Relaxed structures from a DFT study of perovskite CaTiO3 with 2 Ta for Ti and 1 Ca vacancy in 8 formula units; lowest arrangement found, stress-free

They can include metastable forms, forms that only their symmetry keeps from distorting, and reference structures, such as a clean host or a free molecule. Many lattices were held, and may come from another functional. Learned potentials proposed many of the starting structures, and made any amorphous part.

A crystal, started in the perovskite structure (7 Ca, 24 O, 2 Ta and 6 Ti atoms), loosely relaxed in PBEsol with the lattice free:
39
Lattice="7.645 -0.0045 0.0009 -0.0045 7.6626 -0.0757 0.0008 -0.0757 7.6426" pbc="T T T"
O 2.207 2.184 -0.008
O 5.486 2.195 -0.009
O 1.626 5.277 -0.034
O 6.043 5.278 -0.035
Ca 7.64 3.524 0.129
O 0.028 1.679 1.641
O 3.838 5.232 1.626
O 2.374 7.592 1.571
O 5.305 7.6 1.562
Ta 1.896 5.722 1.848
Ta 5.766 5.751 1.84
Ti 1.814 1.811 1.901
Ti 5.691 1.883 1.932
O 1.586 3.774 2.213
O 6.106 3.777 2.208
O 0.014 6.113 2.245
O 3.868 2.137 2.254
Ca 3.82 0.132 3.716
Ca 3.821 3.936 3.739
O 1.683 1.493 3.804
O 6.02 1.5 3.803
O 2.307 5.936 3.782
O 5.364 5.942 3.778
Ca 0.007 3.574 3.954
Ca 0.005 7.571 4.135
O 0.015 5.48 5.292
O 2.189 3.721 5.384
O 5.487 3.72 5.376
O 3.842 1.561 5.531
Ti 1.923 1.884 5.739
Ti 5.736 1.881 5.729
Ti 1.878 5.732 5.745
Ti 5.753 5.738 5.746
O 0.02 2.133 5.852
O 1.761 7.55 5.897
O 5.912 7.551 5.898
O 3.839 5.805 6.124
Ca 3.83 3.803 7.366
Ca 3.831 0.154 7.453

A crystal, started in the perovskite structure (7 Ca, 24 O, 2 Ta and 6 Ti atoms), relaxed in PBEsol with the lattice free:
39
Lattice="7.6311 -0.0006 0.0099 -0.0006 7.6913 0.0815 0.0099 0.0814 7.633" pbc="T T T"
O 5.418 1.465 0.033
Ca 7.609 0.079 0.197
Ca 7.62 4.156 0.173
O 7.627 2.155 1.456
O 5.507 3.833 1.726
O 2.167 3.872 1.684
O 3.82 6.182 1.837
Ta 1.942 1.984 1.871
Ti 5.715 2.06 1.893
Ti 1.921 5.81 1.969
Ti 5.739 5.882 2
O 0.017 5.455 2.144
O 3.83 1.715 2.349
O 1.589 7.701 2.311
O 6.068 7.682 2.32
Ca 3.833 3.852 3.627
O 1.525 2.233 3.817
O 6.093 2.232 3.829
Ca 3.816 7.525 3.819
O 2.18 5.459 3.862
O 5.477 5.461 3.882
Ca 0.008 0.215 3.981
Ca 7.629 4.081 4.036
O 3.794 2.28 5.377
O 0.011 6.036 5.451
O 2.194 7.703 5.468
O 5.431 7.723 5.489
Ta 5.675 2.006 5.791
Ti 1.891 2.09 5.778
Ti 5.64 5.782 5.818
Ti 1.879 5.886 5.763
O 7.634 1.554 5.982
O 1.51 3.85 6.015
O 6.124 3.88 6.042
O 3.829 5.641 6.018
Ca 3.79 7.517 7.515
O 2.201 1.549 7.619
O 6.011 6.137 7.695
O 1.648 6.151 7.693

A crystal, started in the perovskite structure (7 Ca, 24 O, 2 Ta and 6 Ti atoms), relaxed in r2SCAN+rVV10 with the lattice free:
39
Lattice="7.6398 -0.0003 0.0106 -0.0003 7.6928 0.0733 0.0106 0.0732 7.6392" pbc="T T T"
O 5.428 1.472 0.029
Ca 7.618 0.072 0.188
Ca 7.63 4.15 0.166
O 7.637 2.154 1.465
O 5.514 3.833 1.718
O 2.166 3.871 1.675
O 3.823 6.176 1.84
Ta 1.945 1.985 1.869
Ti 5.718 2.058 1.892
Ti 1.928 5.808 1.961
Ti 5.744 5.876 1.995
O 0.015 5.465 2.138
O 3.832 1.717 2.341
O 1.6 7.704 2.301
O 6.062 7.683 2.312
Ca 3.836 3.854 3.641
O 1.537 2.232 3.814
O 6.092 2.231 3.831
Ca 3.823 7.536 3.816
O 2.169 5.459 3.859
O 5.493 5.462 3.882
Ca 0.008 0.196 3.976
Ca 7.64 4.074 4.027
O 3.801 2.264 5.381
O 0.012 6.029 5.468
O 2.193 7.698 5.468
O 5.442 7.72 5.489
Ta 5.684 2.001 5.795
Ti 1.898 2.079 5.782
Ti 5.651 5.777 5.819
Ti 1.889 5.873 5.765
O 7.641 1.556 5.983
O 1.52 3.842 6.016
O 6.125 3.873 6.042
O 3.835 5.626 6.011
Ca 3.799 7.516 7.522
O 2.2 1.545 7.625
O 1.656 6.146 7.694
O 6.008 6.134 7.697

A crystal, started in the perovskite structure (7 Ca, 24 O, 2 Ta and 6 Ti atoms), relaxed in LDA with the lattice free:
39
Lattice="7.5566 0.0018 0.0122 0.0018 7.608 0.0889 0.0122 0.0885 7.5658" pbc="T T T"
O 5.354 1.436 0.044
Ca 7.534 0.082 0.213
Ca 7.549 4.121 0.184
O 7.553 2.145 1.431
O 2.162 3.84 1.663
O 5.448 3.805 1.715
O 3.784 6.135 1.822
Ta 1.928 1.961 1.854
Ti 5.664 2.027 1.885
Ti 1.905 5.747 1.958
Ti 5.682 5.81 1.986
O 0.018 5.394 2.134
O 1.563 7.621 2.31
O 6.022 7.614 2.319
O 3.798 1.697 2.354
Ca 3.801 3.806 3.585
O 1.498 2.224 3.786
O 6.049 2.226 3.802
O 2.166 5.398 3.833
Ca 3.782 7.428 3.793
O 5.414 5.404 3.856
Ca 0.011 0.224 3.953
Ca 7.559 4.049 4.016
O 3.754 2.278 5.324
O 7.562 5.985 5.411
O 2.177 7.636 5.418
O 5.371 7.648 5.442
Ta 5.621 1.995 5.748
Ti 1.876 2.057 5.724
Ti 1.878 5.806 5.724
Ti 5.608 5.731 5.769
O 7.561 1.534 5.943
O 1.483 3.823 5.971
O 6.083 3.853 6.006
O 3.788 5.585 5.974
Ca 3.759 7.432 7.44
O 2.191 1.524 7.552
O 1.626 6.102 7.63
O 5.958 6.092 7.636
